Relaxed structures from a DFT study of the fcc Rh(111) / 7 atomic planes of N-terminated WC-type TaN(0001) / fcc Rh(111) junction

They can include metastable forms and reference structures, such as a clean host or a free molecule. Learned potentials proposed many of the starting structures, and made any amorphous part.

The stack (N52Rh160Ta39), relaxed in r2SCAN under constraints:
251
Lattice="10.696 0 0 -5.348 9.263 0 0 0 43" pbc="T T F"
Rh 0 1.544 6.5
Rh 2.674 1.544 6.5
Rh 5.348 1.544 6.5
Rh 8.022 1.544 6.5
Rh -1.337 3.86 6.5
Rh 1.337 3.86 6.5
Rh 4.011 3.86 6.5
Rh 6.685 3.86 6.5
Rh -2.674 6.175 6.5
Rh 0 6.175 6.5
Rh 2.674 6.175 6.5
Rh 5.348 6.175 6.5
Rh -4.011 8.491 6.5
Rh -1.337 8.491 6.5
Rh 1.337 8.491 6.5
Rh 4.011 8.491 6.5
Rh 1.337 0.772 8.701
Rh 4.011 0.772 8.701
Rh 6.685 0.772 8.701
Rh 9.359 0.772 8.701
Rh 0 3.088 8.701
Rh 2.674 3.088 8.701
Rh 5.348 3.088 8.701
Rh 8.022 3.088 8.701
Rh -1.337 5.403 8.701
Rh 1.337 5.403 8.701
Rh 4.011 5.403 8.701
Rh 6.685 5.403 8.701
Rh -2.674 7.719 8.701
Rh 0 7.719 8.701
Rh 2.674 7.719 8.701
Rh 5.348 7.719 8.701
Rh 2.664 0.002 10.882
Rh 5.343 0.002 10.876
Rh 8.023 -0.001 10.895
Rh -1.33 2.31 10.881
Rh 1.34 2.318 10.875
Rh 4.01 2.315 10.869
Rh 6.687 2.306 10.881
Rh 0.006 4.638 10.869
Rh 2.679 4.638 10.881
Rh 5.347 4.627 10.876
Rh 8.022 4.621 10.869
Rh -1.348 6.95 10.869
Rh 4.008 6.949 10.895
Rh 6.675 6.944 10.882
Rh 1.337 6.956 10.881
Rh 5.345 9.261 10.896
Rh -0.004 1.514 13.103
Rh 2.68 1.509 13.077
Rh 5.373 1.568 13.075
Rh 8.025 1.559 13.107
Rh 1.314 3.83 13.068
Rh -1.347 3.858 13.064
Rh 3.975 3.871 13.076
Rh 6.669 3.895 13.066
Rh -2.672 6.183 13.066
Rh 0.006 6.169 13.064
Rh 2.66 6.171 13.108
Rh 5.323 6.194 13.104
Rh -4.002 8.48 13.108
Rh -1.3 8.486 13.067
Rh 1.365 8.503 13.103
Rh 4.011 8.491 13.091
Rh 4.122 0.773 15.227
Rh 2.613 2.986 15.233
Rh 5.287 3.184 15.228
Rh -1.338 5.404 15.227
Rh 9.317 0.776 15.321
Rh -0.055 3.04 15.257
Rh 7.971 3.161 15.259
Rh 1.298 5.326 15.264
Rh 6.667 5.473 15.261
Rh -2.587 7.726 15.264
Rh 0.068 7.7 15.257
Rh 2.691 7.683 15.321
Rh 5.37 7.751 15.32
Rh 1.413 0.713 15.398
Rh 6.692 0.874 15.397
Rh 3.919 5.358 15.399
N 8.118 0.429 17.033
N 5.251 1.077 17.047
N 3.61 6.825 17.035
N -5.024 8.986 17.035
N 2.316 1.886 17.053
N -0.487 2.618 17.144
N 4.48 4.021 17.05
N 6.52 6.085 17.141
N 0.672 7.54 17.138
N 7.365 3.273 17.151
N 1.525 4.749 17.155
N -1.332 5.412 17.194
N -2.186 8.219 17.15
Ta 4.016 2.327 18.226
Ta 1.949 0.204 18.274
Ta 9.78 0.9 18.257
Ta 6.89 1.599 18.269
Ta 1.158 3.049 18.294
Ta -1.732 3.738 18.308
Ta 6.07 4.443 18.288
Ta 3.21 5.179 18.277
Ta 0.321 5.906 18.307
Ta -2.584 6.6 18.305
Ta 5.246 7.313 18.261
Ta 2.372 8.03 18.255
Ta -0.527 8.753 18.283
N 8.132 0.421 19.743
N 5.243 1.139 19.746
N 3.614 6.843 19.75
N -5.04 8.98 19.75
N 2.371 1.858 19.754
N -0.504 2.558 19.78
N 7.31 3.263 19.779
N 4.431 3.986 19.752
N 1.562 4.712 19.786
N -1.331 5.414 19.802
N 6.475 6.13 19.779
N 0.732 7.556 19.773
N -2.171 8.27 19.778
Ta 1.956 0.188 21.172
Ta 9.779 0.902 21.173
Ta 6.898 1.614 21.162
Ta 4.013 2.328 21.151
Ta 1.139 3.042 21.187
Ta -1.74 3.749 21.197
Ta 6.07 4.464 21.177
Ta 3.194 5.181 21.177
Ta 0.316 5.891 21.196
Ta -2.57 6.6 21.192
Ta 5.25 7.316 21.185
Ta 2.376 8.029 21.168
Ta -0.51 8.739 21.167
N 8.146 0.436 22.569
N 5.249 1.141 22.552
N 2.365 1.853 22.575
N -0.5 2.565 22.611
N 7.311 3.281 22.582
N 4.412 3.996 22.568
N 1.545 4.708 22.612
N -1.332 5.408 22.618
N 6.474 6.127 22.601
N 3.61 6.848 22.595
N 0.73 7.548 22.581
N -2.155 8.25 22.576
N -5.031 8.971 22.595
Ta 6.903 1.631 24.05
Ta 3.999 2.325 24.044
Ta 1.956 0.167 24.063
Ta 9.794 0.903 24.076
Ta 1.134 3.037 24.1
Ta -1.742 3.755 24.104
Ta 6.054 4.477 24.065
Ta 3.185 5.193 24.078
Ta 0.318 5.888 24.105
Ta -2.575 6.586 24.085
Ta 5.251 7.315 24.119
Ta 2.393 8.037 24.06
Ta -0.498 8.726 24.052
N 8.108 0.474 25.2
N 5.25 1.14 25.16
N 2.409 1.807 25.212
N 7.252 3.267 25.216
N 4.396 3.943 25.2
N 0.748 7.607 25.214
N -2.1 8.26 25.203
N -0.503 2.548 25.323
N 1.561 4.712 25.323
N -1.346 5.417 25.326
N 6.481 6.064 25.303
N 3.553 6.874 25.298
N -4.98 9.006 25.3
Rh -0.193 1.089 26.955
Rh -1.421 3.413 27.037
Rh 1.259 3.48 27.037
Rh 2.652 5.706 26.955
Rh -0.141 5.769 27.038
Rh -2.766 5.866 26.958
Rh 5.247 1.134 27.128
Rh 7.882 1.055 27.09
Rh 2.556 1.203 27.095
Rh 6.652 3.429 27.098
Rh 3.999 3.456 27.089
Rh 5.361 5.767 27.124
Rh 1.183 8.032 27.1
Rh 3.851 7.979 27.121
Rh -4.172 8.179 27.124
Rh -1.488 8.154 27.094
Rh 9.245 1.901 29.247
Rh 2.584 4.21 29.246
Rh -1.434 6.552 29.248
Rh 1.212 1.923 29.251
Rh 3.913 1.914 29.289
Rh 6.591 1.898 29.29
Rh -0.1 4.221 29.266
Rh 5.285 4.216 29.287
Rh 7.95 4.233 29.253
Rh 1.233 6.507 29.252
Rh 3.918 6.502 29.277
Rh 6.61 6.561 29.278
Rh 2.551 8.823 29.287
Rh -2.79 8.888 29.288
Rh -0.11 8.851 29.291
Rh 5.212 8.863 29.277
Rh 1.236 0.357 31.479
Rh 3.911 0.352 31.485
Rh 6.591 0.368 31.486
Rh 9.264 0.368 31.473
Rh -0.103 2.679 31.46
Rh 2.564 2.674 31.473
Rh 5.237 2.68 31.486
Rh 7.922 2.686 31.473
Rh -1.436 4.993 31.46
Rh 1.235 4.991 31.459
Rh 3.901 4.995 31.473
Rh 6.58 4.995 31.478
Rh -2.772 7.299 31.473
Rh -0.093 7.303 31.473
Rh 2.577 7.311 31.479
Rh 5.247 7.308 31.486
Rh -0.1 1.134 33.654
Rh 2.574 1.134 33.654
Rh 5.248 1.134 33.654
Rh 7.922 1.134 33.654
Rh -1.437 3.449 33.654
Rh 1.237 3.449 33.654
Rh 3.911 3.449 33.654
Rh 6.585 3.449 33.654
Rh -2.774 5.765 33.654
Rh -0.1 5.765 33.654
Rh 2.574 5.765 33.654
Rh 5.248 5.765 33.654
Rh -4.111 8.081 33.654
Rh -1.437 8.081 33.654
Rh 1.237 8.081 33.654
Rh 3.911 8.081 33.654
Rh 1.237 1.905 35.855
Rh 3.911 1.905 35.855
Rh 6.585 1.905 35.855
Rh 9.259 1.905 35.855
Rh -0.1 4.221 35.855
Rh 2.574 4.221 35.855
Rh 5.248 4.221 35.855
Rh 7.922 4.221 35.855
Rh -1.437 6.537 35.855
Rh 1.237 6.537 35.855
Rh 3.911 6.537 35.855
Rh 6.585 6.537 35.855
Rh -2.774 8.853 35.855
Rh -0.1 8.853 35.855
Rh 2.574 8.853 35.855
Rh 5.248 8.853 35.855

The stack (N52Rh160Ta39), relaxed in r2SCAN under constraints:
251
Lattice="10.696 0 0 -5.348 9.263 0 0 0 43" pbc="T T F"
Rh 0 1.544 6.5
Rh 2.674 1.544 6.5
Rh 5.348 1.544 6.5
Rh 8.022 1.544 6.5
Rh -1.337 3.86 6.5
Rh 1.337 3.86 6.5
Rh 4.011 3.86 6.5
Rh 6.685 3.86 6.5
Rh -2.674 6.175 6.5
Rh 0 6.175 6.5
Rh 2.674 6.175 6.5
Rh 5.348 6.175 6.5
Rh -4.011 8.491 6.5
Rh -1.337 8.491 6.5
Rh 1.337 8.491 6.5
Rh 4.011 8.491 6.5
Rh 1.337 0.772 8.701
Rh 4.011 0.772 8.701
Rh 6.685 0.772 8.701
Rh 9.359 0.772 8.701
Rh 0 3.088 8.701
Rh 2.674 3.088 8.701
Rh 5.348 3.088 8.701
Rh 8.022 3.088 8.701
Rh -1.337 5.403 8.701
Rh 1.337 5.403 8.701
Rh 4.011 5.403 8.701
Rh 6.685 5.403 8.701
Rh -2.674 7.719 8.701
Rh 0 7.719 8.701
Rh 2.674 7.719 8.701
Rh 5.348 7.719 8.701
Rh 5.351 0.002 10.875
Rh 8.021 0 10.868
Rh 1.337 2.306 10.869
Rh 4.017 2.322 10.868
Rh 6.69 2.323 10.88
Rh 9.359 2.312 10.875
Rh -2.676 4.634 10.894
Rh -0.009 4.629 10.882
Rh 2.663 4.634 10.869
Rh 5.347 4.641 10.88
Rh -4.01 6.947 10.895
Rh -1.339 6.946 10.895
Rh 1.327 6.949 10.882
Rh 4.006 6.949 10.875
Rh -2.667 9.257 10.881
Rh 5.35 9.253 10.88
Rh 2.664 1.544 13.062
Rh 5.325 1.515 13.066
Rh -0.017 1.58 13.064
Rh 7.985 1.555 13.074
Rh -1.362 3.878 13.102
Rh 1.339 3.868 13.066
Rh 4.018 3.854 13.062
Rh 6.672 3.856 13.106
Rh -2.674 6.176 13.089
Rh 0.009 6.165 13.107
Rh 2.711 6.17 13.067
Rh 5.377 6.188 13.101
Rh -4.007 8.507 13.106
Rh -1.341 8.464 13.102
Rh 1.343 8.456 13.076
Rh 4.036 8.514 13.073
Rh 6.624 0.669 15.233
Rh 9.297 0.865 15.22
Rh 2.675 3.091 15.225
Rh 2.786 7.719 15.227
Rh 3.956 0.729 15.254
Rh 1.286 0.849 15.255
Rh 5.311 3.013 15.258
Rh -0.02 3.157 15.262
Rh -1.317 5.435 15.314
Rh 1.425 5.411 15.268
Rh 4.082 5.385 15.253
Rh 6.704 5.368 15.32
Rh -2.716 7.727 15.321
Rh 7.931 3.038 15.398
Rh 0.071 7.661 15.392
Rh 5.356 7.825 15.396
N 8.489 1.727 17.045
N 7.618 4.531 17.033
N -1.015 6.692 17.03
N -3.917 7.396 17.034
N 3.913 8.043 17.047
N 3.522 0.322 17.143
N 0.68 0.976 17.149
N -0.167 3.792 17.134
N 4.678 5.245 17.139
N 1.826 5.925 17.148
N 0.98 8.857 17.051
N 5.532 2.455 17.153
N 2.679 3.115 17.192
Ta 8.028 0.032 18.222
Ta 5.168 0.753 18.29
Ta 2.277 1.443 18.306
Ta -0.615 2.149 18.282
Ta 7.22 2.885 18.271
Ta 4.33 3.611 18.306
Ta 1.427 4.305 18.301
Ta -1.44 5.019 18.255
Ta 6.38 5.735 18.254
Ta 3.483 6.458 18.286
Ta 0.611 7.172 18.269
Ta -2.254 7.867 18.255
Ta 5.552 8.567 18.269
N 8.442 1.691 19.746
N 7.621 4.549 19.745
N -1.031 6.686 19.745
N -3.903 7.388 19.745
N 3.907 8.107 19.746
N 1.034 8.827 19.749
N 3.505 0.262 19.778
N 0.625 0.968 19.778
N 5.57 2.418 19.782
N 2.679 3.12 19.8
N -0.21 3.834 19.773
N 4.74 5.263 19.775
N 1.84 5.975 19.777
Ta 8.026 0.032 21.145
Ta 5.149 0.747 21.181
Ta 2.271 1.454 21.195
Ta -0.613 2.168 21.173
Ta 7.204 2.887 21.169
Ta 4.325 3.598 21.195
Ta 1.44 4.306 21.191
Ta -1.438 5.02 21.173
Ta 6.382 5.735 21.171
Ta 3.499 6.446 21.173
Ta 0.618 7.156 21.167
Ta -2.256 7.869 21.175
Ta 5.562 8.581 21.165
N 3.512 0.268 22.607
N 0.632 0.987 22.584
N 8.431 1.699 22.561
N 5.55 2.414 22.597
N 2.678 3.119 22.621
N -0.209 3.827 22.596
N 7.609 4.553 22.582
N 4.734 5.264 22.595
N 1.854 5.957 22.584
N -1.025 6.674 22.582
N -3.892 7.4 22.579
N 3.915 8.108 22.559
N 1.031 8.818 22.565
Ta 8.022 0.031 24.027
Ta 5.144 0.736 24.094
Ta 2.277 1.464 24.099
Ta -0.622 2.18 24.074
Ta 7.187 2.893 24.065
Ta 4.315 3.601 24.1
Ta 1.44 4.292 24.092
Ta -1.448 5.013 24.085
Ta 6.385 5.751 24.076
Ta 3.512 6.443 24.077
Ta 0.62 7.135 24.058
Ta -2.237 7.865 24.087
Ta 5.576 8.594 24.057
N 0.594 0.99 25.224
N 8.396 1.659 25.183
N 7.568 4.533 25.247
N 1.875 5.973 25.228
N -0.972 6.653 25.25
N -3.905 7.453 25.233
N 3.915 8.152 25.175
N 1.086 8.781 25.189
N 3.522 0.264 25.309
N 5.562 2.403 25.262
N -0.225 3.798 25.283
N 4.738 5.295 25.266
N 2.671 3.121 25.354
Rh 2.662 1.448 27.022
Rh 5.384 1.499 27.037
Rh 1.364 3.819 26.999
Rh 4.02 3.768 27.048
Rh 6.834 3.757 26.984
Rh -0.045 6.245 27.03
Rh -1.422 8.457 27.049
Rh 0.027 1.432 27.067
Rh 8.089 1.466 27.131
Rh -1.222 3.825 27.08
Rh 5.344 6.007 27.053
Rh 2.642 6.135 27.051
Rh -4.079 8.308 27.057
Rh 3.994 8.394 27.133
Rh 1.332 8.481 27.134
Rh -2.672 6.076 27.21
Rh -1.297 2.247 29.285
Rh 1.354 2.247 29.251
Rh 4.019 2.242 29.26
Rh 6.711 2.235 29.264
Rh 5.364 4.521 29.252
Rh 8.056 4.537 29.293
Rh 0.045 4.586 29.257
Rh 2.687 4.562 29.252
Rh -1.333 6.898 29.293
Rh 1.345 6.899 29.272
Rh 4.015 6.855 29.277
Rh 6.672 6.852 29.3
Rh -2.697 9.201 29.259
Rh -0.009 9.21 29.275
Rh 2.686 9.194 29.302
Rh 5.347 9.179 29.281
Rh 1.351 0.707 31.468
Rh 4.02 0.7 31.467
Rh 6.687 0.691 31.484
Rh 9.367 0.708 31.489
Rh 0.01 3.019 31.47
Rh 2.685 3.016 31.457
Rh 5.353 3.014 31.464
Rh 8.02 3.018 31.48
Rh -1.326 5.327 31.486
Rh 1.353 5.324 31.465
Rh 4.025 5.327 31.466
Rh 6.693 5.332 31.484
Rh -2.658 7.649 31.485
Rh 0.012 7.633 31.479
Rh 2.694 7.64 31.486
Rh 5.369 7.654 31.482
Rh 0.012 1.471 33.655
Rh 2.686 1.471 33.655
Rh 5.36 1.471 33.655
Rh 8.034 1.471 33.655
Rh -1.325 3.787 33.655
Rh 1.349 3.787 33.655
Rh 4.023 3.787 33.655
Rh 6.697 3.787 33.655
Rh -2.662 6.102 33.655
Rh 0.012 6.102 33.655
Rh 2.686 6.102 33.655
Rh 5.36 6.102 33.655
Rh -3.999 8.418 33.655
Rh -1.325 8.418 33.655
Rh 1.349 8.418 33.655
Rh 4.023 8.418 33.655
Rh 1.349 2.243 35.855
Rh 4.023 2.243 35.855
Rh 6.697 2.243 35.855
Rh 9.371 2.243 35.855
Rh 0.012 4.558 35.855
Rh 2.686 4.558 35.855
Rh 5.36 4.558 35.855
Rh 8.034 4.558 35.855
Rh -1.325 6.874 35.855
Rh 1.349 6.874 35.855
Rh 4.023 6.874 35.855
Rh 6.697 6.874 35.855
Rh -2.662 9.19 35.855
Rh 0.012 9.19 35.855
Rh 2.686 9.19 35.855
Rh 5.36 9.19 35.855

The stack (N52Rh160Ta39), relaxed in r2SCAN under constraints:
251
Lattice="10.696 0 0 -5.348 9.263 0 0 0 43" pbc="T T F"
Rh 0 1.544 6.5
Rh 2.674 1.544 6.5
Rh 5.348 1.544 6.5
Rh 8.022 1.544 6.5
Rh -1.337 3.86 6.5
Rh 1.337 3.86 6.5
Rh 4.011 3.86 6.5
Rh 6.685 3.86 6.5
Rh -2.674 6.175 6.5
Rh 0 6.175 6.5
Rh 2.674 6.175 6.5
Rh 5.348 6.175 6.5
Rh -4.011 8.491 6.5
Rh -1.337 8.491 6.5
Rh 1.337 8.491 6.5
Rh 4.011 8.491 6.5
Rh 1.337 0.772 8.701
Rh 4.011 0.772 8.701
Rh 6.685 0.772 8.701
Rh 9.359 0.772 8.701
Rh 0 3.088 8.701
Rh 2.674 3.088 8.701
Rh 5.348 3.088 8.701
Rh 8.022 3.088 8.701
Rh -1.337 5.403 8.701
Rh 1.337 5.403 8.701
Rh 4.011 5.403 8.701
Rh 6.685 5.403 8.701
Rh -2.674 7.719 8.701
Rh 0 7.719 8.701
Rh 2.674 7.719 8.701
Rh 5.348 7.719 8.701
Rh 2.664 0.002 10.882
Rh 5.343 0.002 10.876
Rh 8.023 0 10.895
Rh -1.33 2.31 10.882
Rh 1.34 2.318 10.875
Rh 4.01 2.315 10.869
Rh 6.687 2.306 10.882
Rh 0.006 4.638 10.869
Rh 2.679 4.638 10.881
Rh 5.348 4.627 10.876
Rh 8.023 4.622 10.869
Rh 4.009 6.949 10.894
Rh 6.676 6.944 10.882
Rh -1.347 6.95 10.869
Rh 1.337 6.956 10.881
Rh 5.346 9.261 10.896
Rh -0.004 1.514 13.104
Rh 2.681 1.509 13.077
Rh 5.374 1.569 13.077
Rh 8.025 1.559 13.108
Rh 1.314 3.83 13.067
Rh -1.347 3.858 13.065
Rh 3.975 3.871 13.077
Rh 6.669 3.895 13.067
Rh -2.672 6.184 13.065
Rh 0.006 6.169 13.063
Rh 2.66 6.172 13.106
Rh 5.324 6.194 13.102
Rh -4.001 8.481 13.108
Rh -1.3 8.487 13.068
Rh 1.364 8.504 13.102
Rh 4.011 8.492 13.089
Rh 4.124 0.775 15.232
Rh 2.615 2.987 15.231
Rh 5.287 3.187 15.232
Rh -1.338 5.404 15.226
Rh 9.318 0.776 15.319
Rh -0.054 3.039 15.258
Rh 7.97 3.161 15.263
Rh 1.296 5.325 15.262
Rh 6.667 5.474 15.257
Rh -2.586 7.726 15.266
Rh 0.067 7.7 15.256
Rh 2.689 7.683 15.316
Rh 5.369 7.752 15.317
Rh 1.416 0.714 15.401
Rh 6.693 0.873 15.401
Rh 3.918 5.361 15.394
N 8.11 0.423 17.033
N 3.604 6.817 17.028
N -5.027 8.982 17.032
N 5.243 1.068 17.055
N 2.314 1.877 17.056
N -0.493 2.611 17.143
N 4.479 4.008 17.052
N 6.517 6.075 17.139
N 0.662 7.536 17.139
N 7.359 3.263 17.155
N 1.52 4.742 17.151
N -1.338 5.404 17.194
N -2.19 8.213 17.155
Ta 4.012 2.318 18.236
Ta 1.945 0.197 18.278
Ta 9.774 0.893 18.255
Ta 6.883 1.59 18.277
Ta 1.153 3.04 18.292
Ta -1.737 3.73 18.31
Ta 6.066 4.433 18.288
Ta 3.207 5.17 18.27
Ta 0.315 5.898 18.302
Ta -2.588 6.593 18.305
Ta 5.242 7.306 18.251
Ta 2.365 8.024 18.251
Ta -0.532 8.746 18.295
N 8.123 0.413 19.743
N 3.607 6.835 19.737
N -5.044 8.977 19.744
N 5.237 1.131 19.76
N 2.37 1.85 19.76
N -0.512 2.551 19.779
N 7.306 3.252 19.785
N 4.43 3.973 19.754
N 1.558 4.701 19.779
N -1.337 5.405 19.801
N 6.474 6.121 19.773
N 0.721 7.55 19.774
N -2.175 8.267 19.786
Ta 1.953 0.184 21.182
Ta 9.767 0.895 21.168
Ta 6.888 1.606 21.177
Ta 4.012 2.318 21.17
Ta 1.135 3.029 21.183
Ta -1.747 3.741 21.203
Ta 6.071 4.455 21.177
Ta 3.194 5.167 21.163
Ta 0.311 5.88 21.187
Ta -2.571 6.597 21.192
Ta 5.247 7.311 21.16
Ta 2.364 8.02 21.16
Ta -0.517 8.735 21.187
N 8.11 0.423 22.569
N 5.239 1.137 22.604
N 2.367 1.839 22.604
N -0.52 2.553 22.6
N 7.306 3.274 22.601
N 4.428 3.974 22.575
N 1.549 4.679 22.575
N -1.332 5.4 22.607
N 6.489 6.13 22.575
N 3.601 6.834 22.555
N 0.714 7.546 22.582
N -2.155 8.261 22.611
N -5.038 8.977 22.576
Ta 1.955 0.19 24.098
Ta 9.753 0.906 24.06
Ta 6.883 1.617 24.074
Ta 4.018 2.314 24.094
Ta 1.127 3.019 24.076
Ta -1.747 3.743 24.121
Ta 6.088 4.466 24.064
Ta 3.202 5.158 24.053
Ta 0.308 5.86 24.069
Ta -2.558 6.596 24.082
Ta 5.248 7.324 24.053
Ta 2.35 8.015 24.053
Ta -0.522 8.73 24.1
N 8.092 0.38 25.2
N 4.455 4.022 25.208
N 1.596 4.684 25.204
N 6.46 6.168 25.204
N 3.599 6.831 25.165
N 0.742 7.496 25.212
N -5.094 8.976 25.209
N 5.273 1.142 25.312
N 2.347 1.864 25.311
N -0.521 2.505 25.307
N 7.264 3.299 25.306
N -1.29 5.423 25.311
N -2.168 8.23 25.315
Rh 0.941 2.226 26.958
Rh 3.527 2.194 27.05
Rh 6.288 2.172 26.956
Rh -1.776 6.833 26.965
Rh -3.044 9.086 27.049
Rh 9.068 2.203 27.111
Rh 7.554 4.409 27.111
Rh 4.853 4.464 27.098
Rh -0.473 4.617 27.109
Rh 2.179 4.575 27.097
Rh 6.267 6.728 27.098
Rh 3.602 6.831 27.138
Rh 0.926 6.931 27.101
Rh 5.024 9.098 27.101
Rh -0.379 9.212 27.053
Rh 2.359 9.191 27.095
Rh 2.25 1.426 29.25
Rh -0.386 1.422 29.279
Rh 4.942 1.439 29.25
Rh 7.635 1.432 29.267
Rh -1.749 3.744 29.296
Rh 3.571 3.742 29.281
Rh 6.255 3.724 29.278
Rh 0.908 3.763 29.267
Rh -3.094 6.035 29.269
Rh 4.925 6.045 29.292
Rh -0.42 6.085 29.279
Rh 2.256 6.077 29.292
Rh -4.408 8.351 29.282
Rh -1.742 8.366 29.251
Rh 0.938 8.401 29.282
Rh 3.618 8.372 29.292
Rh 0.932 0.665 31.472
Rh 3.599 0.657 31.474
Rh 6.269 0.654 31.477
Rh 8.95 0.66 31.482
Rh -0.408 2.978 31.474
Rh 2.267 2.97 31.477
Rh 4.941 2.963 31.472
Rh 7.613 2.967 31.474
Rh -1.754 5.288 31.474
Rh 0.922 5.289 31.482
Rh 3.602 5.282 31.49
Rh 6.275 5.284 31.482
Rh -3.085 7.609 31.478
Rh -0.422 7.605 31.472
Rh 2.257 7.606 31.489
Rh 4.941 7.608 31.491
Rh 0.924 2.2 33.658
Rh 3.598 2.2 33.658
Rh 6.272 2.2 33.658
Rh 8.947 2.2 33.658
Rh -0.413 4.516 33.658
Rh 2.261 4.516 33.658
Rh 4.936 4.516 33.658
Rh 7.61 4.516 33.658
Rh -1.75 6.832 33.658
Rh 0.924 6.832 33.658
Rh 3.598 6.832 33.658
Rh 6.273 6.832 33.658
Rh -3.087 9.148 33.658
Rh -0.413 9.148 33.658
Rh 2.261 9.148 33.658
Rh 4.935 9.148 33.658
Rh -0.413 1.428 35.859
Rh 2.261 1.428 35.859
Rh 4.936 1.428 35.859
Rh 7.61 1.428 35.859
Rh -1.75 3.744 35.859
Rh 0.924 3.744 35.859
Rh 3.598 3.744 35.859
Rh 6.273 3.744 35.859
Rh -3.087 6.06 35.859
Rh -0.413 6.06 35.859
Rh 2.261 6.06 35.859
Rh 4.936 6.06 35.859
Rh -4.424 8.376 35.859
Rh -1.75 8.376 35.859
Rh 0.924 8.376 35.859
Rh 3.599 8.376 35.859
